Computed properties of Be3PBi (Pmm2)

Be3PBi was built from Be3PAs (Pmm2; itself a randomly generated crystal) by replacing As by Bi.

We optimised the atoms and lattice with plane-wave PBE in VASP, keeping the symmetry. For comparison we relaxed it with the machine-learned potential PET-OMat-S.

Computing times, on virtual CPUs of a shared server
Method | k-points | One run
PBE (VASP) | 10×10×7 | 72 s on 1 CPU
LAK (VASP) | 10×10×7 | 3 min on 1 CPU
PET-OMat-S | n/a | under 1 s on 1 CPU
One run is the wall time to compute the 5-atom cell from scratch, at fixed geometry with those k-points, plus any analysis of its bands, orbitals and charges, which differs between methods.

The density of states is a broadened average over interpolated bands, and can be 20% or more from the value at the Fermi level itself. The formation energy's elemental references include orthorhombic P.

data_Be3PBi
_symmetry_space_group_name_H-M 'Pmm2'
_symmetry_Int_Tables_number 25
_cell_length_a 3.664
_cell_length_b 3.859
_cell_length_c 5.826
_cell_angle_alpha 90
_cell_angle_beta 90
_cell_angle_gamma 90
loop_
_atom_site_label
_atom_site_fract_x
_atom_site_fract_y
_atom_site_fract_z
Be1 0 0 0.1695
Be2 0.5 0.5 0.1556
Be3 0.5 0.5 0.5842
P1 0 0.5 0.3728
Bi1 0.5 0 0.8618

At 0 K, PET-OMat-S finds it unstable, with imaginary vibration at the zone centre (down to 54i cm⁻¹). In PBE it is unstable against its elements.

Property | Method and value
Formation energy (eV/atom) | PBE gives 0.209, PET-OMat-S gives 0.201
Volume per atom (Å³) | PBE gives 16.48, PET-OMat-S gives 16.56
Density of states at E_F (states/eV per atom) | PBE gives 0.17

It has no band gap in PBE, and the states at the Fermi level are mainly Be p, Be s and Bi p.